Relaxed structures: Pm-3m Na3OCl(100) on P-4m2 AlInP2(100) [zincblende (110)]

6 cells of Na3OCl(100) on 5 of AlInP2(100), with [012] along [02-1]; the film is strained by +0.9% and −4.4% in the plane and +0.9% along its normal. The learned potential PET-MAD placed the film on the substrate, for up to three pairs of terminations. DFT then relaxed up to 6 Å on each side of the interface, with the rest of the substrate held and the rest of the film rigid, and the same atoms of each slab alone.

The interface (25 Al, 30 Cl, 25 In, 90 Na, 30 O and 50 P atoms), relaxed in r2SCAN+rVV10:
250
Lattice="-7.9992 5.688 0 -3.9996 -11.3759 0 0 0 56" pbc="T T F"
P -6.004 -7.439 7.517
P -10.004 -1.751 7.517
P -6.004 -1.75 7.517
P -2.005 -1.751 7.517
P -6.004 3.937 7.517
In -8.005 -6.11 8.099
In -4.005 -6.11 8.099
In -8.005 -0.422 8.099
In -4.005 -0.422 8.099
In -8.005 5.266 8.099
Al -5.999 -8.556 9.605
Al -9.998 -2.868 9.605
Al -5.999 -2.868 9.605
Al -1.999 -2.868 9.605
Al -5.999 2.82 9.605
P -4 -9.848 9.655
P -8 -4.16 9.655
P -4 -4.16 9.655
P -8 1.528 9.655
P -4 1.528 9.655
P -5.998 -7.271 11.648
P -9.998 -1.583 11.648
P -5.998 -1.583 11.648
P -1.998 -1.583 11.648
P -5.998 4.105 11.648
In -7.997 -5.705 11.695
In -3.997 -5.706 11.695
In -7.997 -0.017 11.695
In -3.997 -0.018 11.695
In -7.997 5.67 11.695
P -4 -9.826 13.663
Al -5.999 -8.532 13.663
P -7.999 -4.138 13.663
P -4 -4.138 13.663
Al -9.999 -2.844 13.663
Al -5.999 -2.844 13.663
Al -2 -2.844 13.663
P -7.999 1.55 13.663
P -4 1.55 13.663
Al -5.999 2.844 13.663
P -5.999 -7.238 15.663
In -7.999 -5.688 15.663
In -4 -5.688 15.663
P -9.999 -1.55 15.663
P -5.999 -1.55 15.663
P -2 -1.55 15.663
In -7.999 0 15.663
In -4 0 15.663
In 0 0 15.663
P -5.999 4.138 15.663
P -4 -9.826 17.663
Al -5.999 -8.532 17.663
P -7.999 -4.138 17.663
P -4 -4.138 17.663
Al -9.999 -2.844 17.663
Al -5.999 -2.844 17.663
Al -2 -2.844 17.663
P -7.999 1.55 17.663
P -4 1.55 17.663
Al -5.999 2.844 17.663
P -5.999 -7.238 19.662
In -7.999 -5.688 19.662
In -4 -5.688 19.662
P -9.999 -1.55 19.662
P -5.999 -1.55 19.662
P -2 -1.55 19.662
In -7.999 0 19.662
In -4 0 19.662
In 0 0 19.662
P -5.999 4.138 19.662
Al -9.987 -2.856 21.625
P -4.005 1.551 21.635
Al -6.012 2.818 21.621
P -4.003 -9.843 21.678
Al -6.007 -8.539 21.67
P -7.988 -4.154 21.685
P -4.011 -4.123 21.661
Al -6.007 -2.811 21.678
Al -2.006 -2.835 21.693
P -8.013 1.535 21.699
In -4.071 -5.689 23.639
P -9.972 -1.451 23.558
In -0.056 -0.076 23.644
P -5.991 4.142 23.606
P -5.969 -7.318 23.718
In -7.935 -5.756 23.657
P -5.998 -1.508 23.667
In -3.975 0.037 23.658
P -2.071 -1.609 23.758
In -7.964 0.097 23.823
Al -9.958 -3.215 25.03
Al -5.98 2.468 25.254
P -3.88 -9.945 25.7
P -7.995 -4.218 25.73
Al -5.986 -2.83 25.654
P -3.906 1.541 25.688
Al -5.849 -8.618 25.778
P -4.166 -4.439 25.789
Al -2.347 -2.965 25.785
P -8.067 1.664 25.864
Na -0.743 -1.014 27.037
O -6.052 -1.986 27.146
Na -6.197 -5.854 27.176
Na -9.797 -5.7 27.21
O -5.665 -7.959 27.389
O -2.56 -2.244 27.361
Na -3.278 -6.799 27.543
Na -4.337 -0.418 27.536
Na -8.153 -2.433 27.929
Na -7.047 -0.041 27.935
Na -1.64 -4.263 28.315
Na -4.533 -3.1 28.277
O -9.301 -0.712 28.434
Na -3.621 2.55 28.392
Na -4.297 -10.016 28.548
O -5.38 1.293 28.621
O -7.283 5.057 28.566
Na -6.799 2.925 28.709
Cl -4.452 -5.127 30.187
Cl -7.908 -6.975 30.625
Na -9.188 -0.651 30.61
Na -5.225 -7.869 30.694
Na -11.035 -6.117 30.684
Na -7.134 -4.293 30.739
Na -2.895 -2.082 30.708
Cl -5.957 -1.692 30.734
Cl -2.132 0.684 30.712
Na -5.131 1.083 30.708
Cl -10.241 -3.355 30.807
Cl -8.444 2.299 30.84
Na -4.137 -9.958 32.93
Na -7.136 -9.01 32.93
O -5.137 -8.062 32.93
Na -3.137 -7.114 32.93
O -11.136 -6.166 32.93
Na -6.137 -6.166 32.93
Na -9.136 -5.218 32.93
O -7.136 -4.27 32.93
Na -2.137 -4.27 32.93
Na -5.137 -3.322 32.93
Na -8.136 -2.374 32.93
O -3.137 -2.374 32.93
Na -1.137 -1.426 32.93
O -9.136 -0.478 32.93
Na -4.137 -0.478 32.93
Na -7.136 0.47 32.93
O -5.137 1.418 32.93
Na -6.137 3.314 32.93
Na -5.137 -8.062 35.167
Cl -8.136 -7.114 35.167
Na -11.136 -6.166 35.167
Cl -4.137 -5.218 35.167
Na -7.136 -4.27 35.167
Cl -10.136 -3.322 35.167
Na -3.137 -2.374 35.167
Cl -6.137 -1.426 35.167
Na -9.136 -0.478 35.167
Cl -2.137 0.47 35.167
Na -5.137 1.418 35.167
Cl -8.136 2.366 35.167
Na -4.137 -9.958 37.404
Na -7.136 -9.01 37.404
O -5.137 -8.062 37.404
Na -3.137 -7.114 37.404
O -11.136 -6.166 37.404
Na -6.137 -6.166 37.404
Na -9.136 -5.218 37.404
O -7.136 -4.27 37.404
Na -2.137 -4.27 37.404
Na -5.137 -3.322 37.404
Na -8.136 -2.374 37.404
O -3.137 -2.374 37.404
Na -1.137 -1.426 37.404
O -9.136 -0.478 37.404
Na -4.137 -0.478 37.404
Na -7.136 0.47 37.404
O -5.137 1.418 37.404
Na -6.137 3.314 37.404
Na -5.137 -8.062 39.641
Cl -8.136 -7.114 39.641
Na -11.136 -6.166 39.641
Cl -4.137 -5.218 39.641
Na -7.136 -4.27 39.641
Cl -10.136 -3.322 39.641
Na -3.137 -2.374 39.641
Cl -6.137 -1.426 39.641
Na -9.136 -0.478 39.641
Cl -2.137 0.47 39.641
Na -5.137 1.418 39.641
Cl -8.136 2.366 39.641
Na -4.137 -9.958 41.878
Na -7.136 -9.01 41.878
O -5.137 -8.062 41.878
Na -3.137 -7.114 41.878
O -11.136 -6.166 41.878
Na -6.137 -6.166 41.878
Na -9.136 -5.218 41.878
O -7.136 -4.27 41.878
Na -2.137 -4.27 41.878
Na -5.137 -3.322 41.878
Na -8.136 -2.374 41.878
O -3.137 -2.374 41.878
Na -1.137 -1.426 41.878
O -9.136 -0.478 41.878
Na -4.137 -0.478 41.878
Na -7.136 0.47 41.878
O -5.137 1.418 41.878
Na -6.137 3.314 41.878
Na -5.143 -8.068 44.107
Cl -8.137 -7.111 44.109
Na -11.142 -6.172 44.107
Cl -4.137 -5.215 44.109
Na -7.142 -4.276 44.107
Cl -10.137 -3.319 44.109
Na -3.143 -2.38 44.107
Cl -6.137 -1.423 44.109
Na -9.142 -0.484 44.107
Cl -2.137 0.473 44.109
Na -5.142 1.412 44.107
Cl -8.137 2.369 44.109
Na -4.149 -9.964 46.323
Na -7.135 -9.011 46.333
O -5.134 -8.062 46.342
Na -3.135 -7.115 46.333
O -11.134 -6.166 46.342
Na -6.148 -6.172 46.323
Na -9.135 -5.219 46.333
O -7.134 -4.27 46.342
Na -2.149 -4.276 46.323
Na -5.135 -3.323 46.333
Na -8.148 -2.38 46.323
O -3.135 -2.374 46.342
Na -1.135 -1.427 46.333
O -9.134 -0.478 46.342
Na -4.149 -0.484 46.323
Na -7.135 0.469 46.333
O -5.134 1.418 46.342
Na -6.148 3.308 46.323
Cl -8.138 -7.113 48.447
Cl -4.138 -5.217 48.447
Cl -10.138 -3.321 48.447
Cl -6.138 -1.425 48.447
Cl -2.138 0.471 48.447
Cl -8.138 2.367 48.447
Na -5.136 -8.062 48.537
Na -11.136 -6.166 48.537
Na -7.136 -4.27 48.537
Na -3.137 -2.374 48.537
Na -9.136 -0.478 48.537
Na -5.136 1.418 48.537

The strained slab of Pm-3m Na3OCl(100) alone (30 Cl, 90 Na and 30 O atoms), relaxed in r2SCAN+rVV10:
150
Lattice="-7.9992 5.688 0 -3.9996 -11.3759 0 0 0 33.6" pbc="T T F"
Na -4.131 -9.954 6.59
Na -2.133 -4.264 6.563
Na -6.164 3.319 6.585
Na -6.14 -6.168 6.705
Na -8.163 -2.373 6.716
Na -4.149 -0.473 6.804
O -5.14 -8.073 6.952
O -11.149 -6.164 6.951
O -7.147 -4.269 6.96
O -3.141 -2.389 6.958
O -9.155 -0.462 6.957
O -5.16 1.439 6.954
Na -7.148 -9.011 7.084
Na -3.148 -7.108 7.135
Na -9.134 -5.232 7.123
Na -5.141 -3.328 7.073
Na -1.151 -1.418 7.14
Na -7.144 0.472 7.111
Na -5.16 -8.085 9.189
Cl -8.121 -7.101 9.189
Na -11.14 -6.168 9.189
Cl -4.185 -5.236 9.195
Na -7.14 -4.267 9.197
Cl -10.129 -3.317 9.181
Na -3.148 -2.422 9.194
Cl -6.129 -1.41 9.163
Na -9.16 -0.44 9.191
Cl -2.198 0.46 9.176
Na -5.172 1.468 9.193
Cl -8.144 2.374 9.207
Na -4.151 -9.954 11.43
Na -7.15 -9.006 11.43
O -5.15 -8.058 11.43
Na -3.151 -7.11 11.43
O -11.15 -6.162 11.43
Na -6.15 -6.162 11.43
Na -9.15 -5.214 11.43
O -7.15 -4.266 11.43
Na -2.151 -4.266 11.43
Na -5.15 -3.318 11.43
Na -8.15 -2.37 11.43
O -3.151 -2.37 11.43
Na -1.151 -1.422 11.43
O -9.15 -0.474 11.43
Na -4.151 -0.474 11.43
Na -7.15 0.474 11.43
O -5.15 1.422 11.43
Na -6.15 3.318 11.43
Na -5.15 -8.058 13.667
Cl -8.15 -7.11 13.667
Na -11.15 -6.162 13.667
Cl -4.151 -5.214 13.667
Na -7.15 -4.266 13.667
Cl -10.15 -3.318 13.667
Na -3.151 -2.37 13.667
Cl -6.15 -1.422 13.667
Na -9.15 -0.474 13.667
Cl -2.151 0.474 13.667
Na -5.15 1.422 13.667
Cl -8.15 2.37 13.667
Na -4.151 -9.954 15.904
Na -7.15 -9.006 15.904
O -5.15 -8.058 15.904
Na -3.151 -7.11 15.904
O -11.15 -6.162 15.904
Na -6.15 -6.162 15.904
Na -9.15 -5.214 15.904
O -7.15 -4.266 15.904
Na -2.151 -4.266 15.904
Na -5.15 -3.318 15.904
Na -8.15 -2.37 15.904
O -3.151 -2.37 15.904
Na -1.151 -1.422 15.904
O -9.15 -0.474 15.904
Na -4.151 -0.474 15.904
Na -7.15 0.474 15.904
O -5.15 1.422 15.904
Na -6.15 3.318 15.904
Na -5.15 -8.058 18.141
Cl -8.15 -7.11 18.141
Na -11.15 -6.162 18.141
Cl -4.151 -5.214 18.141
Na -7.15 -4.266 18.141
Cl -10.15 -3.318 18.141
Na -3.151 -2.37 18.141
Cl -6.15 -1.422 18.141
Na -9.15 -0.474 18.141
Cl -2.151 0.474 18.141
Na -5.15 1.422 18.141
Cl -8.15 2.37 18.141
Na -4.151 -9.954 20.378
Na -7.15 -9.006 20.378
O -5.15 -8.058 20.378
Na -3.151 -7.11 20.378
O -11.15 -6.162 20.378
Na -6.15 -6.162 20.378
Na -9.15 -5.214 20.378
O -7.15 -4.266 20.378
Na -2.151 -4.266 20.378
Na -5.15 -3.318 20.378
Na -8.15 -2.37 20.378
O -3.151 -2.37 20.378
Na -1.151 -1.422 20.378
O -9.15 -0.474 20.378
Na -4.151 -0.474 20.378
Na -7.15 0.474 20.378
O -5.15 1.422 20.378
Na -6.15 3.318 20.378
Na -5.156 -8.064 22.607
Cl -8.15 -7.107 22.61
Na -11.156 -6.169 22.607
Cl -4.151 -5.211 22.61
Na -7.156 -4.272 22.607
Cl -10.15 -3.315 22.61
Na -3.156 -2.377 22.607
Cl -6.151 -1.419 22.61
Na -9.156 -0.481 22.607
Cl -2.151 0.477 22.61
Na -5.156 1.415 22.607
Cl -8.15 2.373 22.61
Na -4.162 -9.96 24.823
Na -7.149 -9.007 24.833
O -5.148 -8.058 24.842
Na -3.149 -7.111 24.833
O -11.147 -6.162 24.842
Na -6.162 -6.169 24.823
Na -9.149 -5.215 24.833
O -7.148 -4.266 24.842
Na -2.163 -4.272 24.823
Na -5.149 -3.319 24.833
Na -8.162 -2.377 24.823
O -3.148 -2.37 24.842
Na -1.149 -1.423 24.833
O -9.148 -0.474 24.842
Na -4.162 -0.48 24.823
Na -7.149 0.473 24.833
O -5.148 1.421 24.842
Na -6.162 3.312 24.823
Cl -8.152 -7.109 26.947
Cl -4.152 -5.213 26.947
Cl -10.151 -3.317 26.947
Cl -6.152 -1.421 26.947
Cl -2.152 0.475 26.947
Cl -8.152 2.371 26.947
Na -5.15 -8.058 27.037
Na -11.149 -6.162 27.037
Na -7.15 -4.266 27.037
Na -3.15 -2.37 27.037
Na -9.15 -0.474 27.037
Na -5.15 1.422 27.037

The interface (25 Al, 30 Cl, 25 In, 90 Na, 30 O and 50 P atoms), relaxed in r2SCAN+rVV10:
250
Lattice="-7.9992 5.688 0 -3.9996 -11.3759 0 0 0 56" pbc="T T F"
P -4.002 -9.929 7.532
P -8.002 -4.241 7.532
P -4.002 -4.241 7.532
P -8.002 1.447 7.532
P -4.002 1.447 7.532
Al -6.002 -8.902 8.206
Al -10.001 -3.214 8.206
Al -6.002 -3.214 8.206
Al -2.002 -3.214 8.206
Al -6.002 2.474 8.206
In -3.998 -11.355 9.657
In -7.998 -5.667 9.657
In -3.998 -5.667 9.657
In -7.998 0.021 9.657
In -3.998 0.021 9.657
P -5.999 -7.213 9.824
P -9.999 -1.525 9.824
P -5.999 -1.525 9.824
P -2 -1.525 9.824
P -5.999 4.163 9.824
P -3.999 -9.85 11.744
P -7.998 -4.162 11.744
P -3.999 -4.162 11.744
P -7.998 1.526 11.744
P -3.999 1.526 11.744
Al -5.998 -8.547 11.801
Al -9.998 -2.859 11.801
Al -5.998 -2.859 11.801
Al -1.998 -2.859 11.801
Al -5.998 2.829 11.801
P -5.999 -7.238 13.773
In -7.999 -5.688 13.773
In -4 -5.688 13.773
P -9.999 -1.55 13.773
P -5.999 -1.55 13.773
P -2 -1.55 13.773
In -7.999 0 13.773
In -4 0 13.773
In 0 0 13.773
P -5.999 4.138 13.773
P -4 -9.826 15.773
Al -5.999 -8.532 15.773
P -7.999 -4.138 15.773
P -4 -4.138 15.773
Al -9.999 -2.844 15.773
Al -5.999 -2.844 15.773
Al -2 -2.844 15.773
P -7.999 1.55 15.773
P -4 1.55 15.773
Al -5.999 2.844 15.773
P -5.999 -7.238 17.773
In -7.999 -5.688 17.773
In -4 -5.688 17.773
P -9.999 -1.55 17.773
P -5.999 -1.55 17.773
P -2 -1.55 17.773
In -7.999 0 17.773
In -4 0 17.773
In 0 0 17.773
P -5.999 4.138 17.773
P -4 -9.826 19.772
Al -5.999 -8.532 19.772
P -7.999 -4.138 19.772
P -4 -4.138 19.772
Al -9.999 -2.844 19.772
Al -5.999 -2.844 19.772
Al -2 -2.844 19.772
P -7.999 1.55 19.772
P -4 1.55 19.772
Al -5.999 2.844 19.772
P -6.002 -7.216 21.735
P -2.014 -1.515 21.737
In -8.007 -0.034 21.704
P -5.977 4.183 21.722
In -3.998 -11.37 21.79
In -3.995 -5.702 21.791
P -10.002 -1.59 21.762
P -5.997 -1.564 21.789
In -4.014 0.038 21.8
In -7.982 -5.627 21.873
Al -5.903 -8.459 23.743
Al -9.962 -2.973 23.719
Al -2.067 -2.797 23.72
P -7.995 1.661 23.665
Al -5.964 2.963 23.743
P -4.008 -9.891 23.846
P -4.027 -4.106 23.77
Al -6.08 -2.898 23.788
P -3.961 1.658 23.77
P -7.997 -4.295 24.05
In -8.043 -0.366 25.036
P -10.047 -1.599 25.605
In -3.993 -0.029 25.633
P -5.657 -7.284 25.756
In -3.805 -5.542 25.824
P -2.153 -1.754 25.794
P -6.009 -1.577 25.775
In -0.224 -0.13 25.828
P -6.188 3.977 25.826
In -7.941 -6.507 26.27
Na -8.098 -3.143 26.839
Na -6.357 1.249 27.042
Na -6.309 -9.212 27.523
O -4.122 0.872 27.493
Na -3.193 -9.048 27.646
O -4.599 -10.767 27.795
O -3.46 -4.971 27.843
Na -1.4 -3.592 27.843
Na -4.513 -2.999 27.772
Na -2.524 -0.467 28.279
O -7.686 -6.711 28.39
Na -9.624 -0.861 28.358
Na -5.443 -6.103 28.46
Na -7.268 4.559 28.476
O -9.298 -3.014 28.634
O -7.364 2.359 28.596
Na -5.047 2.702 28.568
Na -8.481 -4.861 29.275
Cl -6.024 -3.911 30.344
Cl -2.669 -2.013 30.457
Na -5.164 -10.508 30.638
Cl -4.565 -7.719 30.627
Na -3.399 -4.819 30.586
Na -7.403 -7.116 30.663
Na -9.723 -2.766 30.718
Na -5.528 -0.973 30.653
Na -7.556 2.402 30.705
Cl -10.481 -5.855 30.944
Cl -8.631 -0.169 30.924
Cl -4.318 1.665 30.963
Na -3.466 -9.646 32.919
Na -6.466 -8.698 32.919
O -7.466 -6.802 32.919
Na -2.466 -6.802 32.919
Na -5.466 -5.854 32.919
Na -8.466 -4.906 32.919
O -3.466 -4.906 32.919
Na -1.467 -3.958 32.919
O -9.466 -3.01 32.919
Na -4.466 -3.01 32.919
Na -7.466 -2.062 32.919
O -5.466 -1.114 32.919
Na -0.467 -1.114 32.919
Na -3.466 -0.166 32.919
Na -6.466 0.782 32.919
O -1.467 0.782 32.919
O -7.466 2.678 32.919
Na -5.466 3.626 32.919
Cl -4.466 -7.75 35.156
Na -7.466 -6.802 35.156
Cl -10.466 -5.854 35.156
Na -3.466 -4.906 35.156
Cl -6.466 -3.958 35.156
Na -9.466 -3.01 35.156
Cl -2.466 -2.062 35.156
Na -5.466 -1.114 35.156
Cl -8.466 -0.166 35.156
Na -1.467 0.782 35.156
Cl -4.466 1.73 35.156
Na -7.466 2.678 35.156
Na -3.466 -9.646 37.393
Na -6.466 -8.698 37.393
O -7.466 -6.802 37.393
Na -2.466 -6.802 37.393
Na -5.466 -5.854 37.393
Na -8.466 -4.906 37.393
O -3.466 -4.906 37.393
Na -1.467 -3.958 37.393
O -9.466 -3.01 37.393
Na -4.466 -3.01 37.393
Na -7.466 -2.062 37.393
O -5.466 -1.114 37.393
Na -0.467 -1.114 37.393
Na -3.466 -0.166 37.393
Na -6.466 0.782 37.393
O -1.467 0.782 37.393
O -7.466 2.678 37.393
Na -5.466 3.626 37.393
Cl -4.466 -7.75 39.63
Na -7.466 -6.802 39.63
Cl -10.466 -5.854 39.63
Na -3.466 -4.906 39.63
Cl -6.466 -3.958 39.63
Na -9.466 -3.01 39.63
Cl -2.466 -2.062 39.63
Na -5.466 -1.114 39.63
Cl -8.466 -0.166 39.63
Na -1.467 0.782 39.63
Cl -4.466 1.73 39.63
Na -7.466 2.678 39.63
Na -3.466 -9.646 41.867
Na -6.466 -8.698 41.867
O -7.466 -6.802 41.867
Na -2.466 -6.802 41.867
Na -5.466 -5.854 41.867
Na -8.466 -4.906 41.867
O -3.466 -4.906 41.867
Na -1.467 -3.958 41.867
O -9.466 -3.01 41.867
Na -4.466 -3.01 41.867
Na -7.466 -2.062 41.867
O -5.466 -1.114 41.867
Na -0.467 -1.114 41.867
Na -3.466 -0.166 41.867
Na -6.466 0.782 41.867
O -1.467 0.782 41.867
O -7.466 2.678 41.867
Na -5.466 3.626 41.867
Cl -4.467 -7.747 44.098
Na -7.472 -6.808 44.096
Cl -10.466 -5.851 44.098
Na -3.472 -4.912 44.096
Cl -6.466 -3.955 44.098
Na -9.472 -3.016 44.096
Cl -2.467 -2.059 44.098
Na -5.472 -1.12 44.096
Cl -8.466 -0.163 44.098
Na -1.472 0.776 44.096
Cl -4.467 1.733 44.098
Na -7.472 2.672 44.096
Na -3.465 -9.647 46.322
Na -6.478 -8.704 46.311
O -7.464 -6.802 46.331
Na -2.478 -6.808 46.311
Na -5.465 -5.855 46.322
Na -8.478 -4.912 46.311
O -3.464 -4.906 46.331
Na -1.465 -3.959 46.322
O -9.463 -3.01 46.331
Na -4.478 -3.016 46.311
Na -7.464 -2.063 46.322
O -5.464 -1.114 46.331
Na -0.478 -1.12 46.311
Na -3.465 -0.167 46.322
Na -6.478 0.776 46.311
O -1.464 0.782 46.331
O -7.464 2.678 46.331
Na -5.465 3.625 46.322
Cl -4.468 -7.749 48.436
Cl -10.467 -5.853 48.436
Cl -6.468 -3.957 48.436
Cl -2.468 -2.061 48.436
Cl -8.467 -0.165 48.436
Cl -4.468 1.731 48.436
Na -7.466 -6.802 48.526
Na -3.466 -4.906 48.526
Na -9.466 -3.01 48.526
Na -5.466 -1.114 48.526
Na -1.466 0.782 48.526
Na -7.466 2.678 48.526

The interface (25 Al, 30 Cl, 25 In, 90 Na, 30 O and 50 P atoms), relaxed in r2SCAN+rVV10:
250
Lattice="-7.9992 5.688 0 -3.9996 -11.3759 0 0 0 56" pbc="T T F"
P -6.004 -7.439 7.245
P -10.004 -1.751 7.245
P -6.004 -1.75 7.245
P -2.005 -1.751 7.245
P -6.004 3.937 7.245
In -8.005 -6.11 7.827
In -4.005 -6.11 7.827
In -8.005 -0.422 7.827
In -4.005 -0.422 7.827
In -8.005 5.266 7.827
Al -5.999 -8.556 9.333
Al -9.998 -2.868 9.333
Al -5.999 -2.868 9.333
Al -1.999 -2.868 9.333
Al -5.999 2.82 9.333
P -4 -9.848 9.382
P -8 -4.16 9.382
P -4 -4.16 9.382
P -8 1.528 9.382
P -4 1.528 9.382
P -5.998 -7.271 11.375
In -7.997 -5.705 11.423
In -3.997 -5.706 11.423
P -9.998 -1.583 11.375
P -5.998 -1.583 11.375
P -1.998 -1.583 11.375
In -7.997 -0.017 11.423
In -3.997 -0.018 11.423
P -5.998 4.105 11.375
In -7.997 5.67 11.423
P -4 -9.826 13.391
Al -5.999 -8.532 13.391
P -7.999 -4.138 13.391
P -4 -4.138 13.391
Al -9.999 -2.844 13.391
Al -5.999 -2.844 13.391
Al -2 -2.844 13.391
P -7.999 1.55 13.391
P -4 1.55 13.391
Al -5.999 2.844 13.391
P -5.999 -7.238 15.391
In -7.999 -5.688 15.391
In -4 -5.688 15.391
P -9.999 -1.55 15.391
P -5.999 -1.55 15.391
P -2 -1.55 15.391
In -7.999 0 15.391
In -4 0 15.391
In 0 0 15.391
P -5.999 4.138 15.391
P -4 -9.826 17.39
Al -5.999 -8.532 17.39
P -7.999 -4.138 17.39
P -4 -4.138 17.39
Al -9.999 -2.844 17.39
Al -5.999 -2.844 17.39
Al -2 -2.844 17.39
P -7.999 1.55 17.39
P -4 1.55 17.39
Al -5.999 2.844 17.39
P -5.999 -7.238 19.39
In -7.999 -5.688 19.39
In -4 -5.688 19.39
P -9.999 -1.55 19.39
P -5.999 -1.55 19.39
P -2 -1.55 19.39
In -7.999 0 19.39
In -4 0 19.39
In 0 0 19.39
P -5.999 4.138 19.39
P -3.996 -9.841 21.412
Al -6.005 -8.547 21.353
P -3.993 -4.157 21.419
P -7.99 -4.148 21.417
Al -9.991 -2.852 21.363
Al -1.99 -2.863 21.362
Al -5.987 -2.84 21.401
P -7.99 1.522 21.417
P -3.996 1.512 21.44
Al -5.991 2.833 21.388
P -5.996 -7.174 23.305
P -9.973 -1.522 23.344
P -1.997 -1.536 23.343
P -5.978 -1.568 23.425
P -5.986 4.152 23.376
In -8.016 -5.653 23.486
In -3.976 -5.66 23.492
In -7.937 0.021 23.497
In -4.007 0.015 23.542
In -7.992 5.682 23.457
Al -6.011 -8.894 24.859
Al -10.021 -3.244 24.92
Al -1.949 -3.223 24.961
Al -5.99 -2.998 25.327
Al -5.943 2.723 25.257
P -4.043 -9.93 25.583
P -8.024 -4.231 25.595
P -3.946 -4.241 25.597
P -7.942 1.46 25.584
P -3.952 1.477 25.629
Cl -6.079 -1.872 27.309
Cl -5.872 3.823 27.291
Na -6.437 0.798 28.139
Na -8.414 -5.225 28.26
Na -5.814 -9.191 28.37
Na -3.845 -3.427 28.366
Na -8.243 4.559 28.428
Na -2.465 -6.774 28.454
Cl -5.178 -6.248 28.609
Cl -2.856 -0.47 28.659
Cl -11.081 -4.127 28.865
Cl -9.222 1.499 28.855
Na -5.08 -1.325 30.119
O -6.128 0.549 30.426
Na -7.059 -7.024 30.531
O -8.133 -5.146 30.52
Na -6.074 -4.321 30.518
O -6.161 -8.956 30.613
O -4.182 -3.222 30.6
Na -4.055 1.328 30.559
Na -4.16 -7.94 30.693
Na -9.232 -3.276 30.691
Na -2.147 -2.239 30.674
O -10.121 -1.317 30.657
Na -8.153 -0.344 30.7
Na -7.234 2.394 30.682
O -8.083 4.344 30.679
Na -10.153 -6.027 30.792
Na -1.077 0.565 30.794
Na -3.07 -5.063 30.885
Na -8.052 -5.138 32.837
Na -4.309 -3.078 32.833
Na -6.048 0.486 32.796
Na -6.242 -8.886 32.859
Cl -5.17 -6.068 32.858
Cl -11.097 -4.18 32.902
Cl -7.184 -2.282 32.874
Na -10.084 -1.385 32.889
Cl -3.145 -0.37 32.893
Cl -9.075 1.488 32.89
Cl -5.129 3.389 32.859
Na -8.107 4.292 32.895
O -6.137 -8.92 35.098
Na -4.137 -7.972 35.098
Na -7.137 -7.024 35.098
Na -10.136 -6.076 35.098
O -8.136 -5.128 35.098
Na -3.137 -5.128 35.098
Na -6.137 -4.18 35.098
Na -9.136 -3.232 35.098
O -4.137 -3.232 35.098
Na -2.137 -2.284 35.098
O -10.136 -1.336 35.098
Na -5.137 -1.336 35.098
Na -8.136 -0.388 35.098
O -6.137 0.56 35.098
Na -1.137 0.56 35.098
Na -4.137 1.508 35.098
Na -7.137 2.456 35.098
O -8.136 4.352 35.098
Na -6.137 -8.92 37.335
Cl -5.137 -6.076 37.335
Na -8.136 -5.128 37.335
Cl -11.136 -4.18 37.335
Na -4.137 -3.232 37.335
Cl -7.137 -2.284 37.335
Na -10.136 -1.336 37.335
Cl -3.137 -0.388 37.335
Na -6.137 0.56 37.335
Cl -9.136 1.508 37.335
Cl -5.137 3.404 37.335
Na -8.136 4.352 37.335
O -6.137 -8.92 39.572
Na -4.137 -7.972 39.572
Na -7.137 -7.024 39.572
Na -10.136 -6.076 39.572
O -8.136 -5.128 39.572
Na -3.137 -5.128 39.572
Na -6.137 -4.18 39.572
Na -9.136 -3.232 39.572
O -4.137 -3.232 39.572
Na -2.137 -2.284 39.572
O -10.136 -1.336 39.572
Na -5.137 -1.336 39.572
Na -8.136 -0.388 39.572
O -6.137 0.56 39.572
Na -1.137 0.56 39.572
Na -4.137 1.508 39.572
Na -7.137 2.456 39.572
O -8.136 4.352 39.572
Na -6.137 -8.92 41.809
Cl -5.137 -6.076 41.809
Na -8.136 -5.128 41.809
Cl -11.136 -4.18 41.809
Na -4.137 -3.232 41.809
Cl -7.137 -2.284 41.809
Na -10.136 -1.336 41.809
Cl -3.137 -0.388 41.809
Na -6.137 0.56 41.809
Cl -9.136 1.508 41.809
Cl -5.137 3.404 41.809
Na -8.136 4.352 41.809
O -6.137 -8.92 44.047
Na -4.137 -7.972 44.047
Na -7.137 -7.024 44.047
Na -10.136 -6.076 44.047
O -8.136 -5.128 44.047
Na -3.137 -5.128 44.047
Na -6.137 -4.18 44.047
Na -9.136 -3.232 44.047
O -4.137 -3.232 44.047
Na -2.137 -2.284 44.047
O -10.136 -1.336 44.047
Na -5.137 -1.336 44.047
Na -8.136 -0.388 44.047
O -6.137 0.56 44.047
Na -1.137 0.56 44.047
Na -4.137 1.508 44.047
Na -7.137 2.456 44.047
O -8.136 4.352 44.047
Na -6.136 -8.922 46.282
Cl -5.143 -6.074 46.286
Na -8.135 -5.131 46.282
Cl -11.142 -4.178 46.286
Na -4.136 -3.235 46.282
Cl -7.143 -2.282 46.286
Na -10.135 -1.339 46.282
Cl -3.143 -0.386 46.286
Na -6.136 0.557 46.282
Cl -9.143 1.51 46.286
Cl -5.143 3.406 46.286
Na -8.135 4.349 46.282
Na -4.13 -7.979 48.36
Na -10.129 -6.083 48.36
Na -6.13 -4.187 48.36
Na -2.13 -2.291 48.36
Na -8.129 -0.395 48.36
Na -4.13 1.501 48.36
O -6.134 -8.921 48.518
O -8.134 -5.129 48.518
O -4.135 -3.233 48.518
O -10.134 -1.337 48.518
O -6.134 0.559 48.518
O -8.134 4.351 48.518
Na -7.136 -7.026 48.814
Na -3.136 -5.13 48.814
Na -9.136 -3.234 48.814
Na -5.136 -1.338 48.814
Na -1.137 0.558 48.814
Na -7.136 2.454 48.814
